Relaxed structures from a DFT study of these cases:
- an O vacancy with added 2 H near the interface of amorphous HfO2 on amorphous In2O3
- an O vacancy near the interface of amorphous HfO2 on amorphous In2O3

They can include metastable forms and reference structures, such as a clean host or a free molecule. Learned potentials proposed many of the starting structures, and made any amorphous part.

A periodic cell (H2Hf40In52O157, charge +2), relaxed in r2SCAN:
251
Lattice="11 0 0 0 11 0 0 0 26.2338" pbc="T T T"
O 10.87 9.481 0.023
Hf 7.679 8.144 0.24
Hf 5.479 5.558 0.332
O 9.489 7.133 0.277
O 5.814 9.483 0.256
O 10.95 4.566 0.416
O 1.04 0.845 0.538
O 3.783 6.515 0.511
In 9.805 0.221 0.643
O 7.719 0.838 0.732
In 1.722 5.72 0.746
O 2.688 3.695 0.965
O 2.774 9.733 1.106
In 5.713 0.362 1.39
In 0.736 2.89 1.373
In 4.27 8.331 1.455
O 3.768 1.302 1.589
O 6.399 7.213 1.626
O 8.643 9.321 1.686
O 9.876 1.98 1.885
In 10.699 8.37 1.943
In 7.92 2.902 2.04
O 5.526 4.649 2.087
O 1.516 7.361 2.136
In 2.11 0.182 2.466
O 6.096 2.046 2.617
In 4.177 3.093 2.699
O 1.02 4.837 2.863
O 8.248 4.809 2.9
O 0.17 10.242 3.072
O 5.598 10.198 3.224
O 1.353 1.998 3.259
In 6.49 5.952 3.441
O 4.228 7.539 3.424
In 7.457 9.225 3.361
In 10.123 5.353 3.586
In 2.342 6.501 3.838
O 10.049 7.476 3.769
In 10.264 1.462 3.918
O 8.231 2.082 4.099
O 3.493 4.534 4.171
O 7.167 7.587 4.484
O 2.656 10.599 4.501
In 6.329 0.997 4.569
O 4.348 2.021 4.645
In 1.575 3.638 4.637
O 10.437 3.464 4.741
In 4.21 9.083 4.875
O 7.89 10.501 4.928
In 0.771 9.629 5.047
O 2.221 8.099 5.326
O 6.412 5.016 5.403
In 8.29 3.597 5.577
O 9.213 5.503 5.645
O 1.294 5.615 5.567
O 10.692 0.508 5.697
In 8.958 7.536 5.653
In 4.784 3.736 5.819
In 3.193 0.897 6.139
O 6.681 2.397 6.247
O 5.077 10.699 6.169
O 1.824 2.583 6.422
O 10.348 8.928 6.476
O 4.609 7.922 6.647
In 8.973 10.577 6.67
In 10.771 4.968 6.968
In 2.633 6.763 7.017
In 6.021 6.351 7.14
O 4.177 5.212 7.247
O 7.573 7.908 7.17
O 9.647 3.147 7.44
In 0.327 1.615 7.528
O 4.201 2.349 7.471
O 1.873 10.919 7.614
In 5.994 1.385 7.907
In 5.711 9.348 7.875
O 1.554 5.039 8.137
O 7.393 10.774 8.09
O 10.055 6.454 8.272
O 10.111 0.142 8.397
In 2.963 3.635 8.539
O 7.292 5.152 8.595
O 1.677 7.727 8.583
In 0.381 9.326 8.567
O 4.707 10.963 9.036
In 8.262 7.194 9.071
O 5.955 7.66 9.102
O 1.502 2.188 9.362
In 8.727 3.54 9.361
In 2.665 0.372 9.61
O 6.642 2.379 9.634
In 0.665 6.108 9.676
O 9.571 8.875 9.674
In 8.628 10.83 9.99
O 10.44 4.426 10.09
O 4.054 4.167 10.186
In 6.047 4.473 10.169
O 1.341 10.014 10.447
O 9.352 1.835 10.639
In 5.584 0.833 10.897
O 6.682 10.018 10.877
In 0.378 2.884 11.096
In 5.674 8.02 11.147
O 7.928 7.332 11.175
O 3.577 7.442 11.218
O 7.83 4.269 11.332
O 3.601 1.144 11.36
O 0.473 7.162 11.438
O 1.693 4.708 11.578
O 5.736 5.912 11.703
In 9.703 8.29 11.784
In 2.013 8.615 11.829
In 3.668 5.421 11.917
O 9.063 10.307 12.047
In 8.308 2.587 12.439
O 6.746 1.202 12.537
In 7.653 5.9 12.722
O 0.968 1.58 12.754
O 10.258 3.673 12.923
In 0.2 5.522 12.891
In 3.057 2.254 13.053
O 4.492 3.711 13.147
O 5.844 8.659 13.191
In 7.217 10.245 13.189
In 10.523 -0.001 13.316
O 0.219 9.046 13.294
O 9.502 6.802 13.392
O 3.131 9.074 13.538
O 9.296 1.554 14.035
O 3.948 6.129 14.088
O 7.269 3.466 14.217
O 1.686 3.865 14.229
O 3.674 1 14.607
Hf 0.149 2.661 14.605
O 6.683 6.007 14.568
Hf 4.543 8.102 14.688
O 8.741 9.276 14.652
Hf 5.478 4.261 14.81
O 0.77 6.365 14.752
In 2.249 10.422 14.807
Hf 10.424 8.007 15.092
O 6.916 0.322 15.155
O 0.532 0.564 15.171
Hf 2.503 5.496 15.371
Hf 7.977 2.151 15.63
O 9.727 3.613 15.711
O 1.197 8.803 15.706
O 6.194 8.423 15.837
O 3.636 3.872 15.981
O 3.859 9.722 16.077
Hf 4.963 0.573 16.166
O 5.926 2.563 16.256
O 9.19 6.489 16.25
O 3.353 7.133 16.334
Hf 7.128 6.816 16.45
Hf 8.086 10.016 16.474
O 9.178 0.767 16.602
O 0.96 2.495 16.64
O 5.729 5.305 16.719
O 10.023 9.239 16.871
Hf 9.349 4.737 17.309
Hf 2.277 8.501 17.344
Hf 0.132 0.789 17.388
H 0.902 4.737 17.361
O 1.8 5.104 17.36
O 8.062 3.175 17.508
O 6.258 10.68 17.486
O 3.65 1.112 17.593
Hf 2.706 3.009 17.636
O 7.812 8.328 17.785
O 1.502 10.391 17.9
Hf 6.286 3.938 18.014
O 0.704 7.456 18.214
O 7.648 5.585 18.275
O 4.506 3.256 18.597
O 10.73 4.496 18.694
Hf 9.898 8.607 18.814
O 8.499 10.339 18.81
O 10.129 1.561 19.028
O 1.567 1.677 18.994
Hf 6.568 9.615 19.118
O 3.153 8.935 19.204
Hf 2.923 0.079 19.388
O 5.793 7.777 19.367
Hf 1.219 5.919 19.534
O 2.249 3.973 19.592
O 9.073 7.163 19.909
O 4.955 10.658 19.906
Hf 0.29 2.93 20.12
O 6.142 4.431 20.097
Hf 7.127 6.381 20.228
O 10.502 9.868 20.268
Hf 8.966 0.575 20.404
Hf 4.171 3.531 20.519
O 7.213 1.756 20.587
Hf 4.011 7.687 20.59
O 3.675 1.624 20.79
O 0.522 7.408 20.758
O 7.193 10.193 21.044
O 0.305 4.899 21.167
H 3.111 5.599 21.217
O 1.943 10.707 21.208
O 9.619 2.468 21.312
O 8.434 5.104 21.292
Hf 5.66 0.689 21.549
O 5.457 6.63 21.534
Hf 7.459 3.449 21.822
Hf 0.827 9.107 21.797
O 3.21 4.788 21.894
Hf 9.854 6.526 21.884
O 1.119 2.476 21.967
O 7.792 7.569 21.978
O 5.38 2.8 22.15
O 2.789 8.017 22.12
O 9.317 0.101 22.355
O 9.991 8.513 22.677
O 4.255 10.884 22.729
Hf 2.498 1.049 22.804
Hf 8.037 9.54 22.896
Hf 1.259 4.409 23.082
O 6.464 4.749 23.187
Hf 10.216 1.743 23.276
O 0.561 6.386 23.266
Hf 6.542 6.764 23.419
O 6.777 0.274 23.489
O 8.208 2.704 23.481
O 3 2.849 23.731
Hf 4.464 4.394 23.658
O 6.158 8.792 23.652
O 0.818 0.548 23.762
O 9.099 6.274 23.896
O 1.141 8.985 23.876
O 10.716 3.624 24.023
O 4.606 6.41 24.044
Hf 2.626 7.289 24.114
O 2.532 5.201 24.437
Hf 5.033 10.278 24.548
Hf 10.447 7.851 24.733
O 3.131 0.465 24.844
O 8.556 8.998 24.82
O 3.508 8.927 24.945
O 9.365 1.065 25.003
Hf 7.443 1.745 25.111
In 9.356 4.78 25.368
O 4.978 3.891 25.516
O 6.898 6.521 25.456
O 5.485 1.126 25.56
O 1.234 7.279 25.642
Hf 1.766 10.134 25.566
In 3.547 2.252 25.878
O 7.856 3.535 26.158

A periodic cell (H2Hf40In52O157, charge +2), relaxed in r2SCAN:
251
Lattice="11 0 0 0 11 0 0 0 26.2338" pbc="T T T"
O 5.824 9.465 0.235
Hf 5.452 5.559 0.304
O 9.528 7.146 0.291
Hf 7.709 8.125 0.265
O 10.957 4.54 0.412
O 1.062 0.831 0.511
O 3.752 6.534 0.472
In 9.823 0.207 0.629
O 7.731 0.798 0.715
In 1.715 5.692 0.81
O 2.696 3.671 0.981
O 2.787 9.715 1.076
In 5.727 0.348 1.385
In 0.741 2.863 1.369
In 4.277 8.318 1.479
O 3.776 1.274 1.588
O 6.372 7.219 1.609
O 8.655 9.31 1.692
O 9.881 1.955 1.872
In 10.715 8.357 1.943
In 7.933 2.902 2.037
O 5.486 4.674 2.072
O 1.541 7.367 2.161
In 2.118 0.159 2.453
O 6.1 2.052 2.59
In 4.175 3.087 2.689
O 1.016 4.839 2.857
O 8.234 4.811 2.896
O 0.182 10.225 3.059
O 1.357 1.979 3.249
O 5.606 10.182 3.206
In 6.466 5.95 3.436
O 4.239 7.518 3.444
In 7.47 9.222 3.372
In 10.113 5.346 3.593
O 10.051 7.466 3.769
In 10.262 1.442 3.907
In 2.341 6.49 3.871
O 8.226 2.068 4.082
O 3.48 4.522 4.174
O 7.179 7.573 4.475
O 2.662 10.579 4.487
In 6.324 0.994 4.558
O 4.351 2.013 4.629
In 1.558 3.627 4.636
O 10.424 3.448 4.695
In 4.213 9.069 4.892
O 7.89 10.503 4.927
In 0.777 9.622 5.053
O 2.225 8.088 5.348
O 6.409 5.01 5.393
In 8.293 3.582 5.569
O 1.274 5.598 5.575
O 10.689 0.491 5.684
O 9.223 5.484 5.66
In 8.962 7.516 5.661
In 4.779 3.73 5.814
In 3.19 0.888 6.126
O 6.676 2.39 6.233
O 5.079 10.693 6.157
O 1.814 2.562 6.406
O 10.348 8.915 6.472
O 4.615 7.914 6.66
In 8.972 10.563 6.671
In 10.763 4.963 7.018
In 2.633 6.75 7.039
In 6.024 6.337 7.143
O 4.182 5.202 7.247
O 7.574 7.896 7.174
O 9.633 3.123 7.406
In 0.326 1.598 7.524
O 4.193 2.343 7.458
O 1.869 10.899 7.591
In 5.984 1.371 7.887
In 5.716 9.331 7.892
O 1.573 5.039 8.141
O 7.389 10.766 8.082
O 10.08 6.489 8.287
O 10.111 0.125 8.392
In 2.969 3.622 8.552
O 7.288 5.143 8.586
O 1.693 7.718 8.609
In 0.364 9.29 8.572
O 4.699 10.95 9.014
In 8.263 7.178 9.082
O 5.955 7.637 9.115
In 8.693 3.496 9.334
O 1.503 2.173 9.351
In 2.654 0.348 9.589
O 6.627 2.379 9.611
In 0.691 6.083 9.712
O 9.554 8.871 9.681
O 10.445 4.375 9.964
In 8.619 10.819 9.988
O 4.048 4.174 10.198
In 6.037 4.486 10.174
O 1.328 10.003 10.441
O 9.333 1.819 10.63
In 5.578 0.815 10.873
O 6.672 10.003 10.859
In 0.353 2.896 11.073
O 7.924 7.313 11.185
O 3.572 7.432 11.243
In 5.677 8.004 11.166
O 3.596 1.12 11.333
O 7.834 4.269 11.302
O 1.668 4.738 11.53
O 0.458 7.163 11.454
O 5.734 5.899 11.736
In 9.689 8.288 11.794
In 2 8.611 11.832
In 3.655 5.423 11.953
O 9.043 10.309 12.046
In 8.28 2.591 12.425
O 6.725 1.2 12.516
O 0.97 1.615 12.738
In 7.67 5.872 12.732
O 10.239 3.695 12.874
In 0.234 5.527 12.944
In 3.056 2.243 13.01
O 4.455 3.716 13.128
O 5.828 8.672 13.199
In 7.197 10.255 13.193
In 10.504 0.024 13.3
O 0.197 9.071 13.285
O 9.501 6.803 13.407
O 3.109 9.069 13.541
O 9.278 1.58 14.014
O 7.21 3.487 14.183
O 1.615 3.974 14.229
O 3.981 6.107 14.174
O 3.658 1.031 14.587
Hf 0.145 2.691 14.582
O 6.714 6.019 14.582
O 8.695 9.295 14.646
Hf 4.527 8.119 14.71
Hf 5.411 4.324 14.8
O 0.773 6.452 14.766
In 2.242 10.451 14.784
O 0.517 0.589 15.142
Hf 10.402 8.037 15.08
O 6.891 0.364 15.154
Hf 2.443 5.541 15.51
Hf 7.954 2.203 15.607
O 9.698 3.641 15.652
O 1.155 8.876 15.707
O 6.189 8.426 15.865
O 3.606 3.884 15.952
O 3.845 9.778 16.063
Hf 4.92 0.632 16.174
O 5.914 2.61 16.275
O 9.215 6.527 16.275
O 3.329 7.231 16.326
Hf 7.142 6.815 16.441
Hf 8.04 10.059 16.459
O 9.148 0.8 16.586
O 0.925 2.518 16.612
O 5.717 5.344 16.734
O 9.977 9.286 16.848
Hf 9.427 4.738 17.284
Hf 2.208 8.544 17.339
Hf 0.108 0.829 17.358
O 1.829 5.152 17.426
O 8.072 3.224 17.48
O 6.215 10.677 17.468
O 3.642 1.176 17.605
Hf 2.607 3.193 17.647
O 7.796 8.323 17.837
O 1.464 10.442 17.919
Hf 6.268 3.957 18.002
O 0.629 7.519 18.2
O 7.681 5.593 18.273
O 4.451 3.369 18.596
Hf 9.827 8.609 18.748
O 10.671 4.449 18.773
O 8.437 10.374 18.791
O 10.123 1.531 19.043
O 1.551 1.76 18.973
O 3.207 9.052 19.134
Hf 6.525 9.634 19.108
Hf 2.925 0.195 19.334
Hf 1.249 5.885 19.389
O 5.779 7.743 19.4
O 2.227 4.003 19.677
O 9.186 7.099 19.922
O 4.962 10.752 19.872
Hf 0.258 2.946 20.128
O 6.162 4.449 20.124
Hf 7.24 6.341 20.195
Hf 3.939 7.669 20.301
O 10.423 9.829 20.252
Hf 8.947 0.563 20.395
O 7.207 1.734 20.583
Hf 4.133 3.578 20.55
O 3.642 1.649 20.846
O 0.724 7.418 20.803
O 7.168 10.168 21.04
O 0.327 4.906 21.194
O 1.91 10.711 21.169
O 9.598 2.452 21.327
O 8.482 5.075 21.283
O 5.381 6.644 21.549
Hf 5.641 0.69 21.556
Hf 0.728 9.158 21.748
Hf 7.483 3.418 21.804
H 4.764 5.92 21.773
Hf 9.962 6.456 21.869
O 1.123 2.454 21.972
O 3.385 4.821 21.965
O 7.749 7.527 21.951
O 3.008 8.22 22.115
O 5.411 2.747 22.186
O 9.324 0.067 22.35
H 3.481 9.036 22.409
O 9.976 8.46 22.66
O 4.233 10.745 22.684
Hf 2.501 1.014 22.777
Hf 8.021 9.505 22.865
Hf 1.362 4.377 23.035
O 6.464 4.762 23.105
Hf 10.234 1.731 23.268
O 0.661 6.368 23.285
O 6.767 0.239 23.484
O 8.22 2.714 23.495
Hf 6.619 6.735 23.502
O 6.156 8.747 23.647
O 0.821 0.494 23.733
Hf 4.494 4.301 23.679
O 3.007 2.786 23.759
O 1.164 8.921 23.845
O 9.149 6.228 23.875
O 10.784 3.607 23.988
O 4.679 6.338 24.123
Hf 2.622 7.193 24.209
O 2.571 5.132 24.485
Hf 5.055 10.246 24.564
Hf 10.457 7.83 24.728
O 3.157 0.421 24.813
O 8.542 8.927 24.792
O 3.518 8.888 24.905
O 9.38 1.047 24.988
Hf 7.452 1.72 25.112
In 9.402 4.694 25.315
O 6.981 6.453 25.492
Hf 1.779 10.104 25.533
O 5.492 1.1 25.554
O 5.017 3.835 25.562
O 1.245 7.256 25.681
In 3.54 2.211 25.887
O 7.899 3.49 26.153
O 10.878 9.47 26.223

A periodic cell (H2Hf40In52O157, charge +4), relaxed in HSE06:
251
Lattice="11 0 0 0 11 0 0 0 26.2338" pbc="T T T"
Hf 7.463 8.233 0.096
Hf 5.363 5.525 0.202
O 0.058 9.554 0.16
O 5.958 9.629 0.196
O 3.603 6.444 0.367
O 9.532 7.177 0.387
O 10.848 4.485 0.507
In 9.427 10.92 0.496
O 7.534 0.907 0.678
In 1.641 5.609 0.929
O 2.583 3.648 0.964
In 0.668 2.666 1.1
O 2.923 9.828 1.149
In 5.609 0.364 1.403
O 6.098 7.307 1.466
O 3.75 1.326 1.634
In 3.941 8.089 1.616
O 8.527 9.29 1.624
O 9.901 1.646 1.703
In 7.932 2.787 1.988
O 5.374 4.721 2.028
In 10.805 8.384 2.013
O 1.743 7.478 2.187
O 8.251 4.85 2.546
In 2.221 0.173 2.597
O 6.066 2.08 2.611
In 4.155 3.123 2.675
O 1.02 5.021 2.931
O 1.29 1.985 3.09
O 0.282 10.208 3.111
In 6.452 5.93 3.321
In 7.37 9.254 3.329
O 5.551 10.242 3.25
In 10.038 5.305 3.495
O 4.234 7.47 3.591
O 10.161 7.415 3.743
In 10.274 1.38 3.802
O 8.259 2.076 4
In 2.284 6.504 3.971
O 3.43 4.484 4.166
O 7.303 7.509 4.282
In 6.306 1.016 4.535
O 4.347 2.014 4.644
O 10.407 3.415 4.55
In 1.516 3.611 4.563
O 2.668 10.594 4.574
O 7.854 10.509 4.888
In 4.185 9.076 4.962
In 0.779 9.653 5.128
O 6.403 4.999 5.301
O 2.197 8.109 5.415
O 10.643 0.51 5.645
In 8.35 3.52 5.57
O 9.238 5.442 5.571
O 1.323 5.561 5.641
In 8.987 7.488 5.581
In 4.761 3.762 5.766
In 3.212 0.927 6.171
O 6.728 2.362 6.205
O 5.051 10.697 6.205
O 1.782 2.537 6.329
O 10.296 8.922 6.442
In 8.941 10.562 6.631
O 4.612 7.929 6.702
In 10.783 5.001 6.983
In 6.039 6.338 7.071
In 2.649 6.763 7.082
O 7.578 7.824 7.073
O 4.204 5.232 7.22
O 4.209 2.406 7.441
O 9.677 3.172 7.398
In 0.326 1.601 7.487
O 1.855 10.928 7.616
In 5.993 1.405 7.872
In 5.667 9.377 7.915
O 7.375 10.768 8.066
O 1.578 5.051 8.175
O 10.091 0.147 8.348
O 10.044 6.461 8.261
In 2.99 3.659 8.555
O 7.286 5.159 8.571
O 1.644 7.748 8.59
In 0.367 9.352 8.585
O 4.684 0.021 9.024
In 8.243 7.216 9.022
O 6.009 7.715 9.106
O 1.514 2.206 9.33
In 8.722 3.549 9.331
In 2.649 0.394 9.621
O 6.639 2.398 9.592
O 9.543 8.902 9.643
In 0.648 6.128 9.668
In 8.6 10.844 9.952
O 10.427 4.435 10.052
In 6.059 4.508 10.148
O 4.079 4.195 10.183
O 1.349 10.027 10.46
O 9.341 1.839 10.607
In 5.575 0.876 10.865
O 6.648 10.053 10.875
In 0.391 2.927 11.049
O 7.925 7.335 11.139
O 3.595 7.459 11.244
In 5.69 8.031 11.155
O 7.833 4.285 11.301
O 3.604 1.157 11.364
O 0.449 7.214 11.402
O 1.685 4.764 11.53
O 5.74 5.923 11.705
In 9.677 8.309 11.741
In 2.016 8.612 11.825
In 3.668 5.436 11.91
O 9.027 10.306 12.023
In 8.295 2.612 12.401
O 6.734 1.242 12.5
O 0.978 1.628 12.695
In 7.661 5.91 12.685
In 0.173 5.543 12.811
O 10.266 3.688 12.882
In 3.072 2.248 13.059
In 7.178 10.296 13.148
In 10.537 0.085 13.152
O 4.429 3.751 13.15
O 5.831 8.702 13.215
O 9.493 6.832 13.344
O 0.204 9.127 13.271
O 3.106 9.044 13.567
O 9.274 1.579 13.979
O 7.194 3.541 14.167
O 1.659 3.888 14.227
O 4.029 6.145 14.159
O 0.822 6.547 14.517
Hf 0.149 2.672 14.562
O 6.752 6.068 14.556
O 3.601 1.021 14.662
Hf 4.551 8.111 14.707
O 8.69 9.239 14.682
Hf 5.407 4.406 14.787
In 2.231 10.406 14.793
Hf 10.449 8.066 14.99
O 6.87 0.371 15.129
O 0.487 0.538 15.065
Hf 2.364 5.586 15.385
Hf 7.911 2.264 15.567
O 9.725 3.609 15.635
O 1.171 8.846 15.792
O 6.178 8.433 15.921
O 3.623 4.005 15.978
O 3.809 9.746 16.136
Hf 4.938 0.66 16.201
O 9.307 6.585 16.242
O 5.879 2.623 16.283
Hf 7.2 6.841 16.391
O 3.283 7.158 16.38
Hf 8.034 10.101 16.402
O 9.071 0.863 16.548
O 0.951 2.31 16.701
O 5.752 5.402 16.713
O 10.069 9.513 16.879
O 1.375 4.989 17.031
Hf 10.99 0.593 17.194
Hf 9.469 4.769 17.207
O 8.026 3.333 17.407
Hf 2.361 8.595 17.386
Hf 2.495 3.372 17.51
O 6.256 10.687 17.47
O 3.821 1.126 17.745
O 7.899 8.37 17.845
Hf 6.214 4.028 18.03
O 1.554 10.52 18.013
O 7.711 5.696 18.204
O 0.662 7.639 18.298
O 4.316 3.599 18.702
Hf 9.865 8.676 18.712
O 8.549 10.474 18.744
O 10.434 4.514 18.907
O 10.411 1.453 19.023
Hf 6.699 9.677 19.096
Hf 3.028 0.143 19.339
O 2.022 2.091 19.284
O 3.235 8.839 19.291
O 1.984 4.537 19.519
Hf 0.653 6.103 19.625
O 5.997 7.898 19.696
O 9.473 6.972 19.892
O 5.003 10.464 19.977
Hf 0.266 3.014 20.076
O 6.442 4.485 20.079
Hf 7.371 6.34 20.18
O 10.446 9.852 20.242
Hf 9.076 0.552 20.398
Hf 3.41 3.355 20.462
O 7.283 1.673 20.61
O 3.868 1.396 21.013
Hf 4.392 8.517 20.962
O 0.715 7.521 21.125
O 7.383 10.173 21.051
O 2.118 10.521 21.213
O 9.812 2.333 21.339
O 0.163 4.928 21.345
O 8.424 5.181 21.539
Hf 5.829 0.599 21.645
O 1.618 2.755 21.675
O 5.487 6.712 21.708
Hf 7.36 3.437 21.77
H 4.785 6.037 21.758
H 2.1 7.481 21.82
O 3.514 4.684 21.911
O 7.838 7.609 21.999
Hf 0.432 9.66 22.045
Hf 9.944 6.512 22.135
O 3.011 7.585 22.246
O 9.496 10.906 22.342
O 4.846 9.849 22.428
O 5.57 2.488 22.48
Hf 2.527 1.055 22.659
O 9.977 8.47 22.896
Hf 8.098 9.456 23.007
Hf 1.354 4.397 23.086
O 0.726 0.463 23.208
O 6.465 4.624 23.172
Hf 10.065 1.749 23.39
O 8.195 2.617 23.403
O 6.799 0.121 23.53
O 0.51 6.283 23.52
Hf 6.836 6.536 23.527
Hf 4.514 4.179 23.647
O 3.016 2.689 23.819
O 0.074 3.305 24.021
O 9.017 6.322 24.042
O 1.23 8.938 23.968
O 6.561 8.494 24.202
O 3.253 0.099 24.283
O 4.868 6.206 24.314
O 2.672 5.097 24.406
Hf 2.754 7.128 24.395
Hf 5.129 10.097 24.573
Hf 10.543 7.861 24.892
O 9.203 1.044 25.017
O 8.815 9.227 25.018
Hf 7.257 1.844 25.092
O 3.65 8.779 25.134
O 5.315 1.03 25.479
O 5.025 3.71 25.56
O 7.121 6.255 25.639
Hf 1.94 10.095 25.601
O 1.26 7.194 25.793
In 3.426 2.146 25.871
In 9.062 5.155 25.977
O 1.533 1.028 26.222
O 7.836 3.489 26.166

A periodic cell (H2Hf40In52O157, charge +4), relaxed in HSE06:
251
Lattice="11 0 0 0 11 0 0 0 26.2338" pbc="T T T"
Hf 7.467 8.213 0.044
O 0.062 9.558 0.139
O 5.989 9.651 0.145
Hf 5.37 5.537 0.161
O 3.587 6.452 0.319
O 9.507 7.178 0.336
O 10.816 4.482 0.519
In 9.412 10.915 0.466
O 7.53 0.922 0.696
In 1.624 5.6 0.929
O 2.572 3.655 0.967
In 0.665 2.662 1.099
O 2.918 9.826 1.148
In 5.608 0.363 1.391
O 6.083 7.323 1.421
O 3.754 1.332 1.623
In 3.933 8.077 1.603
O 8.541 9.278 1.595
O 9.908 1.63 1.69
In 7.943 2.786 2.002
O 5.348 4.744 1.995
In 10.799 8.388 1.995
O 1.74 7.466 2.178
In 2.237 0.172 2.602
O 6.064 2.094 2.608
O 8.213 4.818 2.633
In 4.158 3.128 2.673
O 1.016 5.017 2.938
O 1.296 1.976 3.088
O 0.291 10.198 3.112
O 5.567 10.236 3.223
In 6.418 5.924 3.324
In 7.385 9.241 3.298
In 10.03 5.298 3.495
O 4.238 7.45 3.578
O 10.14 7.409 3.717
In 10.283 1.346 3.789
O 8.266 2.026 3.993
In 2.28 6.488 3.974
O 3.428 4.473 4.171
O 7.283 7.505 4.271
In 6.312 0.994 4.519
O 10.397 3.394 4.524
O 4.348 1.999 4.637
In 1.506 3.601 4.572
O 2.684 10.567 4.566
O 7.862 10.473 4.88
In 4.199 9.047 4.964
In 0.793 9.636 5.131
O 6.391 4.997 5.304
O 2.209 8.086 5.419
In 8.369 3.502 5.545
O 10.657 0.492 5.641
O 9.251 5.434 5.588
In 8.969 7.478 5.565
O 1.318 5.543 5.655
In 4.763 3.741 5.769
In 3.224 0.908 6.157
O 6.732 2.357 6.183
O 5.074 10.674 6.182
O 1.79 2.518 6.327
O 10.302 8.893 6.432
In 8.958 10.544 6.619
O 4.625 7.901 6.705
In 10.782 4.998 7.023
In 6.048 6.306 7.08
In 2.653 6.736 7.095
O 7.581 7.807 7.083
O 4.208 5.202 7.237
O 4.217 2.377 7.441
O 9.682 3.146 7.381
In 0.338 1.581 7.49
O 1.87 10.899 7.588
In 6.01 1.376 7.84
In 5.713 9.338 7.9
O 7.4 10.75 8.055
O 1.594 5.04 8.198
O 10.115 0.112 8.345
O 10.065 6.467 8.298
In 3.002 3.636 8.562
O 7.288 5.14 8.575
O 1.661 7.723 8.612
In 0.363 9.305 8.588
In 8.251 7.192 9.043
O 4.714 10.977 8.987
O 6.024 7.684 9.123
O 1.537 2.173 9.336
In 8.717 3.506 9.315
In 2.669 0.345 9.573
O 6.657 2.377 9.563
In 0.664 6.102 9.716
O 9.555 8.873 9.669
O 10.447 4.381 9.98
In 8.635 10.815 9.955
O 4.083 4.148 10.214
In 6.061 4.492 10.154
O 1.363 10.007 10.449
O 9.354 1.812 10.609
In 5.623 0.821 10.81
O 6.696 10.015 10.861
In 0.398 2.931 11.053
O 7.938 7.303 11.168
In 5.71 7.991 11.174
O 3.649 1.057 11.315
O 7.846 4.267 11.285
O 3.607 7.434 11.266
O 0.468 7.2 11.45
O 1.672 4.76 11.551
O 5.744 5.879 11.739
In 9.688 8.29 11.778
In 2.033 8.607 11.827
In 3.661 5.416 11.931
O 9.055 10.299 12.035
In 8.293 2.594 12.384
O 6.725 1.227 12.478
O 1.022 1.671 12.725
In 7.688 5.869 12.71
O 10.262 3.694 12.87
In 0.229 5.54 12.927
In 3.14 2.134 12.975
In 7.19 10.286 13.146
In 10.546 0.103 13.177
O 4.337 3.739 13.197
O 5.831 8.702 13.21
O 0.223 9.154 13.308
O 9.516 6.82 13.381
O 3.113 9.059 13.567
O 9.268 1.588 13.972
O 7.166 3.549 14.142
O 3.998 6.143 14.214
O 1.51 4.072 14.358
O 3.599 1.016 14.645
Hf 0.127 2.716 14.579
O 6.74 6.067 14.561
O 0.839 6.615 14.621
Hf 4.545 8.128 14.717
O 8.691 9.265 14.669
Hf 5.375 4.407 14.803
In 2.225 10.412 14.797
Hf 10.458 8.101 15.036
O 6.866 0.392 15.116
O 0.509 0.601 15.091
Hf 7.874 2.26 15.544
Hf 2.372 5.638 15.51
O 9.666 3.624 15.633
O 1.185 8.9 15.823
O 6.178 8.469 15.91
O 3.571 4.011 16.052
O 3.815 9.783 16.142
Hf 4.907 0.673 16.214
O 5.831 2.654 16.239
O 9.285 6.587 16.248
Hf 7.18 6.865 16.386
O 3.334 7.229 16.411
Hf 8.044 10.125 16.39
O 9.08 0.89 16.533
O 5.708 5.421 16.702
O 0.936 2.39 16.784
O 10.068 9.527 16.867
Hf 10.996 0.619 17.198
Hf 9.354 4.758 17.212
O 1.499 5.191 17.315
O 7.959 3.297 17.415
Hf 2.368 8.631 17.425
O 6.265 10.738 17.453
Hf 2.538 3.34 17.633
O 3.773 1.141 17.746
O 7.914 8.395 17.812
Hf 6.179 4.048 18.023
O 1.536 10.526 18.044
O 7.671 5.705 18.168
O 0.66 7.668 18.273
Hf 9.872 8.676 18.717
O 8.549 10.498 18.721
O 4.352 3.528 18.806
O 10.434 4.433 18.83
O 10.421 1.435 19.035
Hf 6.699 9.695 19.051
O 3.239 8.84 19.331
Hf 3.016 0.086 19.393
O 2.066 2.027 19.369
Hf 0.715 5.939 19.355
O 5.973 7.896 19.54
O 2.031 4.404 19.571
O 9.476 6.968 19.852
O 5.027 10.478 19.945
O 6.477 4.522 20.03
Hf 0.307 2.97 20.096
Hf 7.304 6.404 20.19
O 10.387 9.839 20.279
Hf 9.052 0.569 20.38
O 7.266 1.677 20.625
Hf 3.514 3.26 20.607
O 0.742 7.513 21.017
Hf 4.508 8.366 20.983
O 7.355 10.178 21.021
O 3.803 1.242 21.095
O 0.172 4.948 21.235
O 1.991 10.562 21.232
O 9.814 2.338 21.328
H 1.554 7.364 21.546
Hf 5.795 0.576 21.581
O 8.353 5.235 21.589
O 5.662 6.742 21.649
O 1.593 2.719 21.729
Hf 7.277 3.503 21.726
O 3.294 4.748 21.936
O 7.939 7.671 21.94
O 5.316 2.806 22.018
H 3.309 6.388 22.011
Hf 9.941 6.536 22.035
Hf 0.353 9.781 22.108
O 3.105 7.343 22.212
O 9.466 10.941 22.345
O 4.846 9.756 22.392
Hf 2.465 1.05 22.712
O 9.996 8.481 22.876
Hf 1.315 4.447 23.042
Hf 8.088 9.463 22.98
O 0.659 0.485 23.323
O 8.063 2.53 23.332
O 6.494 4.561 23.299
Hf 9.998 1.805 23.379
O 0.52 6.325 23.425
Hf 6.817 6.531 23.403
O 6.708 0.152 23.456
Hf 4.478 4.264 23.59
O 3.078 2.679 23.805
O 1.268 8.933 23.938
O 10.973 3.389 23.978
O 9.045 6.348 23.992
O 6.587 8.486 24.162
O 3.266 0.078 24.271
O 4.843 6.236 24.265
O 2.623 5.096 24.414
Hf 2.745 7.128 24.437
Hf 5.131 10.087 24.546
Hf 10.529 7.86 24.852
O 9.169 1.097 25.024
O 8.823 9.262 24.986
Hf 7.238 1.888 25.128
O 3.649 8.782 25.148
O 5.318 1.049 25.46
O 5 3.737 25.507
O 7.113 6.258 25.584
Hf 1.939 10.11 25.6
O 1.214 7.164 25.781
In 3.442 2.182 25.864
In 9.077 5.157 25.867
O 1.554 1.046 26.202
O 7.827 3.521 26.173
